Relaxed structures: amorphous As30Ge24Te26Se20

A learned potential made each cell by melting and quenching, and DFT then relaxed it at 0 K.

A cell of the glass, with its volume free (30 As, 24 Ge, 20 Se and 26 Te atoms), relaxed in r2SCAN+rVV10:
100
Lattice="14.4236 0 0 0 14.4236 0 0 0 14.4236" pbc="T T T"
Se 11.893 2.238 0.03
As 6.161 0.501 0.232
Ge 0.593 13.483 0.376
Se 6.522 12.425 0.476
Te 12.505 5.575 0.636
As 2.07 4.863 0.717
Se 8.227 1.653 0.776
As 1.54 7.313 0.879
As 9.079 5.654 1.025
Te 8.668 9.854 1.127
Te 11.118 12.888 1.202
Te 6.74 6.679 1.518
As 4.494 11.573 1.516
Te 0.977 1.367 1.57
As 5.657 4.289 1.892
As 12.544 9.183 1.862
Ge 11.037 1.027 2.013
Se 0.591 11.761 2.025
Ge 13.885 7.131 2.201
As 4.937 1.004 2.317
As 7.757 3.188 2.611
Te 3.111 7.998 2.853
As 13.514 0.718 3.233
As 10.226 5.904 3.248
Ge 4.996 13.203 3.28
Te 10.514 8.54 3.423
As 6.709 1.443 3.978
Ge 13.974 12.816 3.951
Se 6.966 12.026 4.133
Te 11.413 12.263 4.131
Se 2.671 4.681 4.18
As 5.067 4.97 4.229
Se 14.08 6.201 4.357
As 2.887 2.328 4.634
Se 8.267 6.001 4.745
Ge 1.4 7.768 4.821
As 13.838 2.509 4.938
Te 10.153 2.524 4.958
Se 14.376 9.63 4.964
Se 3.431 13.721 4.99
As 5.231 2.781 5.478
Ge 0.947 11.775 5.818
As 8.127 13.166 5.926
Ge 11.694 9.938 6.335
Se 4.334 10.34 6.327
Ge 9.368 4.595 6.366
As 12.096 1.665 6.484
As 1.219 1.837 6.508
Se 2.645 7.077 6.709
Ge 4.392 12.69 6.913
As 11.412 5.785 7.05
Te 9.069 10.801 7.11
Ge 5.699 4.783 7.493
Te 13.235 11.852 7.597
Se 6.462 13.643 7.593
Ge 2.831 9.169 7.818
Ge 12.434 3.699 7.864
Te 0.61 4.048 7.851
Se 7.936 3.782 8.064
Se 2.898 13.836 8.38
Se 7.825 7.936 8.619
Ge 0.585 10.134 8.644
Ge 11.668 8.779 8.736
Ge 6.24 9.804 8.767
Te 3.994 3.422 9.035
Se 13.961 8.081 9.124
Te 10.218 14.083 9.246
As 10.532 6.606 9.262
Ge 6.266 6.302 9.4
Ge 9.563 11.595 9.644
Te 4.221 8.282 9.97
As 11.457 3.352 10.14
As 3.883 11.619 10.475
Se 11.269 10.286 10.631
Ge 1.406 11.336 10.614
Te 0.193 13.6 10.715
As 3.742 14.086 10.714
Te 6.233 0.536 10.925
Se 13.351 2.118 10.898
Te 12.291 5.658 11.015
Te 7.246 11.367 10.962
Ge 5.413 3.062 11.159
Te 7.074 5.017 11.634
Te 1.792 5.814 11.648
As 9.816 0.677 11.673
Se 8.704 7.896 12.218
Te 2.004 2.018 12.546
Ge 12.139 0.829 12.57
Te 1.138 9.859 12.733
Ge 3.558 10.803 12.79
As 13.312 13.043 12.943
Ge 7.452 9.739 13.131
Te 9.415 13.072 13.233
As 4.267 3.013 13.325
As 0.53 4.183 13.251
As 3.758 5.46 13.386
Te 4.991 8.828 13.688
As 12.121 7.997 14.085
Te 3.236 13.192 14.151
Ge 9.699 7.781 14.359

A cell of the glass, with its volume free (30 As, 24 Ge, 20 Se and 26 Te atoms), relaxed in r2SCAN+rVV10:
100
Lattice="14.4144 0 0 0 14.4144 0 0 0 14.4144" pbc="T T T"
Se 6.357 9.512 0.003
Se 3.666 5.315 0.609
Te 13.897 1.829 0.839
As 7.182 13.406 0.75
Se 5.214 1.652 0.989
Ge 3.247 2.977 1.049
As 5.535 11.5 0.968
As 1.522 6.286 1.188
As 0.561 11.937 1.172
Te 9.52 2.214 1.258
Te 2.87 8.392 1.986
Ge 8.054 4.186 2.149
Te 10.043 11.577 2.292
Te 2.298 13.563 2.34
Te 13.274 8.234 2.716
Ge 0.868 9.921 2.729
Ge 0.854 1.235 2.951
As 7.804 12.64 3.079
Te 9.575 6.077 3.225
Se 13.109 4.327 3.278
Ge 1.002 4.921 3.25
As 2.542 2.96 3.424
As 5.976 3.677 3.362
Se 5.648 6.022 3.553
Se 12.09 0.119 3.679
Se 8.512 0.482 4.023
Se 4.915 0.074 4.118
As 3.741 10.955 4.188
As 11.396 9.034 4.431
Se 7.107 9.267 4.408
Ge 7.571 6.911 4.68
As 13.72 1.421 4.889
As 12.263 11.326 5.047
As 1.473 10.501 5.103
Ge 12.744 5.912 5.151
As 3.446 13.098 5.418
Ge 10.471 14.345 5.409
Ge 6.599 0.861 5.589
As 7.027 3.271 5.578
Se 0.876 5.978 5.556
Ge 5.098 9.602 5.697
Se 10.087 12.039 5.848
Se 4.071 7.48 5.982
Ge 1.831 8.235 6.149
As 10.342 3.504 6.184
As 12.286 8.217 6.558
As 0.032 14.063 6.552
Te 5.035 3.97 7.085
Se 13.119 10.502 7.114
As 7.871 6.76 7.161
As 12.179 4.723 7.303
As 10.482 1.368 7.438
Te 9.734 8.597 7.405
Te 2.074 1.016 7.544
Ge 4.729 12.795 7.507
Se 6.716 14.201 7.678
Se 14.011 3.235 7.766
Se 5.334 10.526 7.899
Ge 12.933 1.087 7.952
As 8.979 4.72 8.011
Se 1.425 8.49 8.501
As 6.875 3.642 8.99
Ge 3.882 7.474 9.209
As 3.281 13.788 9.296
Te 10.196 12.736 9.444
Te 2.617 5.002 9.468
Ge 0.215 6.374 9.589
Te 1.579 11.85 9.642
Te 12.515 9.555 10.314
As 11.272 3.789 10.396
Te 10.552 6.345 10.414
Te 7.598 9.122 10.36
Te 13.403 0.744 10.492
Te 6.384 5.761 10.465
Ge 8.542 11.463 11.009
Te 9.133 2.598 11.353
Ge 11.764 13.327 11.401
Te 6.898 13.428 11.522
As 4.777 11.895 11.602
Ge 4.109 4.95 11.809
Se 4.371 2.43 11.869
Te 3.535 8.265 11.865
Se 0.509 6.873 12.045
Ge 13.23 11.448 11.983
Ge 5.694 9.654 12.104
As 0.994 12.614 12.092
Ge 12.944 8.117 12.421
Te 12.83 3.707 12.476
As 10.746 7.142 12.872
Se 9.662 10.686 12.944
Ge 6.337 2.275 13.309
Te 1.778 1.951 13.579
Ge 9.434 3.827 13.63
As 2.034 10.978 13.721
Te 11.005 14.376 13.655
As 3.956 12.6 13.795
As 11.435 5.169 14.105
Te 7.164 5.059 14.215
Te 12.992 10.115 14.22
Ge 9.363 12.508 14.392

A cell of the glass, with its volume free (30 As, 24 Ge, 20 Se and 26 Te atoms), relaxed in r2SCAN+rVV10:
100
Lattice="14.4132 0 0 0 14.4132 0 0 0 14.4132" pbc="T T T"
As 7.613 5.733 0.004
Te 13.064 11.35 0.255
As 2.223 3.25 0.369
Te 4.209 14.18 0.833
Ge 9.86 3.638 0.913
As 3.067 11.818 1.199
As 11.796 9.273 1.277
As 8.1 12.386 1.455
As 10.016 13.985 1.533
As 1.198 9.339 1.553
Te 8.29 1.757 1.667
Te 12.302 3.406 1.83
Se 0.476 0.411 1.863
As 13.735 7.789 1.883
Se 8.899 5.636 2.096
As 2.967 7.673 2.25
Se 5.16 5.536 2.471
As 4.869 10.713 2.507
As 11.729 12.474 3.188
As 1.505 5.87 3.274
Ge 0.578 2.395 3.412
Ge 7.096 4.264 3.389
As 7.272 13.468 3.556
Ge 13.93 13.629 3.671
Te 11.905 9.924 3.873
As 4.905 12.808 3.857
Ge 3.561 4.749 4.032
As 1.248 9.73 4.034
As 3.681 9.194 4.105
Te 3.303 2.218 4.181
Te 1.575 12.235 4.528
Se 12.57 6.628 4.701
As 8.523 11.706 4.724
Te 10.285 3.404 4.837
Te 8.164 8.207 4.761
Ge 7.183 5.868 5.328
Te 10.441 13.432 5.315
Te 13.7 1.075 5.416
As 0.477 6.595 5.447
Te 6.536 2.118 5.571
Te 4.624 6.256 6.124
As 4.9 11.712 6.092
Ge 11.95 4.928 6.284
Te 0.07 4.334 6.829
As 7.231 11.567 6.831
As 8.846 2.546 6.902
As 6.919 9.092 6.893
Se 13.253 11.667 6.971
Ge 0.306 9.562 7.054
Ge 8.246 4.886 7.365
Te 3.892 13.584 7.626
Ge 5.316 1.334 7.743
Te 10.41 10.506 7.841
Te 10.471 6.047 8.125
Se 3.522 2.863 8.351
Ge 4.614 4.975 8.438
As 8.665 8.642 8.584
Se 2.013 10.826 8.585
Se 13.576 8.126 8.806
Ge 0.147 12.297 8.8
Se 11.266 14.245 9.197
Te 0.757 0.341 9.277
Se 6.809 4.976 9.342
Se 7.691 13.582 9.316
As 6.946 1.431 9.611
Ge 12.089 9.733 9.648
Se 5.201 9.905 9.662
Te 3.032 6.395 9.941
Te 12.747 3.358 10.155
As 7.53 9.802 10.465
Ge 12.935 0.816 10.558
Se 13.396 11.477 10.755
Ge 9.519 13.989 10.786
Ge 4.797 8.022 11.068
Ge 1.337 10.165 11.079
Se 5.276 0.858 11.269
As 12.117 6.691 11.51
As 7.23 7.575 11.548
Ge 4.269 3.144 11.699
Ge 0.327 4.238 11.686
Te 10.706 8.901 11.702
Se 2.23 12.296 11.964
Se 9.23 1.526 12.053
Se 9.776 12.079 12.193
Se 14.231 7.605 12.308
Te 1.785 2.037 12.408
Se 6.08 11.637 12.813
Te 13.064 0.367 13.137
As 9.494 4.651 13.083
Ge 7.018 1.387 13.231
Te 3.424 8.634 13.197
Ge 3.793 11.216 13.369
As 11.337 6.114 13.771
As 13.125 4.409 13.937
Ge 11.186 13.093 13.865
Te 7.505 8.33 14.031
Se 2.338 5.544 14.117
Ge 6.561 13.507 14.239
Te 4.895 3.008 14.367
Ge 0.069 6.405 14.382

A cell of the glass, with its volume free (30 As, 24 Ge, 20 Se and 26 Te atoms), relaxed in r2SCAN+rVV10:
100
Lattice="14.4185 0 0 0 14.4185 0 0 0 14.4185" pbc="T T T"
Ge 3.283 5.56 0.015
As 7.524 6.65 0.004
Se 7.077 3.208 0.097
Se 0.961 5.144 0.316
Te 7.58 13.652 0.339
As 12.448 8.68 0.361
Te 1.292 10.219 0.901
Te 3.815 1.334 1.076
Ge 2.82 13.321 1.117
As 12.686 12.486 1.18
Te 6.89 8.806 1.384
Ge 8.03 1.534 1.504
Te 13.999 1.869 1.681
As 6.738 4.971 1.695
As 10.483 1.614 1.752
Ge 0.347 13.768 1.796
Se 11.119 7.475 1.989
Se 4.356 5.059 2.071
As 13.372 10.274 2.066
Te 10.407 4.06 2.565
As 9.335 11.37 2.606
Ge 2.534 10.377 3.218
Ge 11.288 12.824 3.218
Ge 10.065 9.108 3.326
Te 4.097 12.477 3.343
Te 6.441 0.866 3.505
As 7.913 7.916 3.646
Se 3.635 8.281 3.72
As 10.162 0.497 3.94
Se 0.022 6.928 4.207
Se 0.21 13.574 4.218
Ge 12.429 3.978 4.34
As 6.648 9.735 4.737
Se 8.25 11.681 4.768
As 1.381 1.002 5.128
Se 1.077 10.422 5.104
Ge 1.8 8.14 5.251
As 11.746 1.677 5.476
Ge 6.485 2.548 5.497
Te 4.207 3.807 5.523
As 11.246 9.39 5.482
Te 12.059 11.888 5.602
As 8.327 4.137 5.776
Te 10.981 5.926 5.777
Ge 12.968 7.587 5.946
Te 3.686 14.352 5.95
Te 5.293 6.205 6.451
Ge 9.842 2.475 6.835
Te 4.114 10.534 6.945
Ge 9.669 10.849 6.893
Te 7.425 8.737 7.043
Ge 0.795 0.383 7.45
As 1.511 5.131 7.409
Se 8.77 0.503 7.628
As 6.459 1.155 7.567
As 1.965 7.575 7.65
Ge 7.146 4.881 7.816
As 0.629 12.352 7.804
As 14.15 8.626 7.894
As 13.514 4.889 8.117
As 13.294 1.671 8.212
Te 2.969 1.455 8.34
As 3.041 12.364 8.532
Te 10.684 3.935 8.941
As 5.81 10.036 8.893
Te 7.375 12.167 8.925
Se 6.281 3.029 9.066
Te 9.862 7.969 9.318
Ge 13.564 6.886 9.543
Te 11.731 11.142 9.588
As 12.269 14.343 9.596
As 2.203 4.468 9.7
As 14.353 3.295 9.805
Ge 7.961 6.196 9.809
As 13.941 12.526 10.026
Se 5.896 7.269 10.53
Te 3.161 10.617 10.528
Te 1.249 6.573 11.049
As 11.643 7.199 11.05
Ge 9.907 3.176 11.341
Te 5.144 0.041 11.352
Ge 7.105 12.71 11.475
Ge 12.248 9.533 11.594
Se 8.203 4.87 11.746
Se 12.182 0.847 11.812
Se 8.281 1.484 11.78
Ge 13.392 2.914 12.147
Ge 3.502 12.629 12.145
Se 0.025 9.643 12.213
Te 6.414 10.524 12.617
As 9.095 13.783 12.578
Te 1.282 13.962 12.586
Se 4.411 4.46 12.653
Ge 5.583 6.582 12.803
Se 11.476 4.087 12.923
As 2.744 1.718 13.119
Te 10.541 9.985 13.555
Se 3.72 7.815 13.709
Ge 0.722 2.864 13.986
Se 4.348 11.73 14.179

A cell of the glass, with its volume free (30 As, 24 Ge, 20 Se and 26 Te atoms), relaxed in r2SCAN+rVV10:
100
Lattice="14.4003 0 0 0 14.4003 0 0 0 14.4003" pbc="T T T"
Te 9.484 4.84 0.651
Ge 0.025 1.907 0.847
As 14.003 10.804 1.101
Se 5.769 10.898 1.283
As 6.062 6.592 1.731
Ge 8.488 7.05 1.661
As 1.336 5.308 2.014
As 1.879 10.159 2.01
As 14.023 13.158 1.99
As 2.119 13.386 1.954
Se 9.433 1.146 2.107
Se 5.842 2.484 2.089
As 14.038 7.209 2.237
Te 2.129 1.557 2.315
Te 12.566 2.706 2.487
Te 12.29 9.851 2.852
As 8.185 11.617 3.102
Ge 7.316 0.976 3.221
Ge 5.928 4.622 3.243
As 5.358 8.3 3.284
As 6.258 13.131 3.636
As 1.294 8.36 3.651
As 14.306 4.161 3.751
As 12.603 5.976 3.867
Se 9.272 7.705 3.858
Ge 7.493 9.307 4.107
Se 3.853 4.823 4.388
Te 10.062 12.721 4.535
As 14.168 10.045 4.685
Te 7.967 4.589 4.964
Se 3.763 0.736 5.068
Te 3.784 10.792 5.339
Se 0.466 13.322 5.284
Ge 4.221 7.059 5.357
As 7.411 2.097 5.464
As 0.403 1.346 5.558
Se 12.373 1.435 5.767
Ge 2.716 13.134 5.995
As 6.498 13.256 6.127
Ge 13.032 6.548 6.249
Se 11.11 9.763 6.395
Te 7.517 9.944 6.638
As 5.494 1.001 6.763
As 9.299 1.345 6.834
As 13.34 8.989 6.805
As 8.908 13.287 6.809
Te 10.783 5.66 7.222
Te 1.77 7.233 7.238
Se 5.606 6.061 7.282
As 0.322 5.088 7.467
As 4.987 11.452 7.663
Se 0.721 1.45 8
As 8.19 7.816 8.015
Ge 12.796 0.969 8.077
As 3.018 12.915 8.437
Se 12.205 13.076 8.428
Te 1.327 10.92 8.479
Ge 10.17 9.276 8.559
Ge 3.945 6.893 8.692
Ge 8.274 1.252 9.103
Se 7.004 3.257 9.165
As 11.505 2.554 9.515
Te 4.498 9.326 9.591
Ge 11.491 6.254 9.677
Te 6.848 13.586 9.693
Ge 13.796 5.349 9.795
Te 9.473 11.387 9.864
Ge 13.995 12.332 9.886
Se 11.953 8.56 9.967
Se 3.146 3.503 10.12
As 6.802 8.037 10.083
As 10.204 0.778 10.648
Ge 3.172 5.783 10.752
Se 0.77 14.208 10.791
Te 4.431 0.346 10.914
Ge 5.341 2.806 10.86
Se 9.444 5.739 10.865
Te 13.543 3.069 11.132
Te 0.88 6.948 11.208
Ge 8.12 9.721 11.396
Se 6.082 10.972 12.126
Te 13.43 11.089 12.107
Te 9.327 2.343 12.583
Te 6.328 4.275 12.811
Ge 0.514 13.142 12.916
Te 4.151 5.952 13.133
Ge 9.994 6.565 13.094
Se 12.368 6.749 13.121
Te 2.788 1.296 13.228
Ge 12.334 4.333 13.596
Te 9.552 12.477 13.808
As 2.785 13.188 13.928
Te 8.788 8.769 13.97
Ge 5.328 9.078 14.021
Te 0.644 4.249 14.067
Ge 6.951 12.151 14.05
Te 2.525 8.971 14.186
Se 6.327 0.053 14.346
Ge 8.684 0.475 14.326
As 13.3 14.315 14.334

A cell of the glass, with its volume free (30 As, 24 Ge, 20 Se and 26 Te atoms), relaxed in r2SCAN+rVV10:
100
Lattice="14.468 0 0 0 14.468 0 0 0 14.468" pbc="T T T"
Te 6.264 6.276 0.128
Ge 3.703 0.991 0.169
As 1.328 9.675 0.196
Se 8.24 3.605 0.286
Ge 14.404 7.611 0.548
As 14.441 13.859 0.721
Te 4.149 7.89 0.901
Te 2.564 13.158 0.937
Te 13.737 11.311 0.991
Ge 5.927 9.808 1.137
As 11.421 1.447 1.215
As 9.351 14.452 1.394
Se 4.011 2.914 1.546
Se 10.241 6.698 1.7
Ge 7.894 6.799 2.132
Te 5.384 12.074 2.374
Ge 8.857 3.397 2.615
Se 11.237 3.315 2.673
Te 10.412 12.421 2.715
Te 0.038 6.463 2.913
Te 7.534 9.166 3.048
As 0.503 2.503 3.096
As 14.292 0.105 3.188
Te 7.923 1.06 3.284
Se 11.642 9.406 3.386
Ge 2.038 13.608 3.539
Ge 2.928 2.474 3.65
Te 7.764 5.168 4.165
As 4.003 0.359 4.324
Ge 12.859 7.7 4.52
Ge 4.447 10.684 4.554
Te 3.599 8.216 4.732
Te 1.904 11.385 4.793
As 3.563 4.492 4.941
As 8.848 12.587 4.861
Ge 11.955 10.555 5.506
Te 14.261 2.769 5.614
Te 10.991 1.928 5.824
Te 11.435 5.961 5.908
As 12.752 12.866 5.919
As 5.488 7.329 6.14
Ge 10.516 13.911 6.116
As 5.383 3.449 6.271
Se 13.721 9.114 6.257
Te 9.425 10.444 6.285
Se 5.832 11.204 6.441
Ge 1.763 4.181 6.542
Te 3.219 14.384 6.764
Se 1.028 6.447 6.915
Te 8.38 2.859 7.685
Ge 5.303 9.164 7.701
Ge 13.295 6.079 7.771
As 4.374 1.959 8.001
Ge 5.808 4.936 8.309
Te 7.991 6.644 8.396
Ge 12.786 12.621 8.372
Se 9.545 14.108 8.384
Ge 10.841 2.029 8.587
As 2.199 2.884 8.591
Te 3.095 10.052 8.814
Te 13.69 0.544 8.964
As 3.92 6.361 9.017
Se 14.338 11.056 9.086
Se 12.869 7.908 9.214
As 10.524 12.062 9.225
Se 13.367 4.421 9.483
As 6.8 8.661 9.642
As 6.688 3.065 9.714
As 2.524 4.698 10.244
Ge 9.625 5.503 10.419
Te 7.344 12.735 10.79
Te 3.546 14.131 10.925
As 12.998 6.326 11.045
As 5.194 7.266 10.956
Te 10.252 9.17 11.077
Ge 3.631 9.234 11.248
As 6.007 0.476 11.518
Se 7.851 4.167 11.494
Ge 13.652 10.914 11.49
As 11.397 12.373 11.542
Ge 13.795 0.242 11.553
As 0.98 6.884 11.636
Se 9.993 1.492 11.969
Te 4.117 3.762 12.093
As 1.27 9.32 12.167
Se 0.632 12.853 12.193
As 8.981 7.242 12.264
Ge 2.72 1.599 12.443
Se 0.42 2.215 12.393
Se 4.589 10.968 12.623
As 11.654 14.416 12.817
As 10.143 10.905 13.035
As 6.636 9.896 13.226
As 7.937 12.024 13.195
Se 11.957 4.489 13.475
Se 12.47 8.236 13.731
Se 1.156 5.926 13.824
Ge 10.344 2.813 13.936
Ge 10.754 6.545 13.861
Te 6.092 0.09 14.148
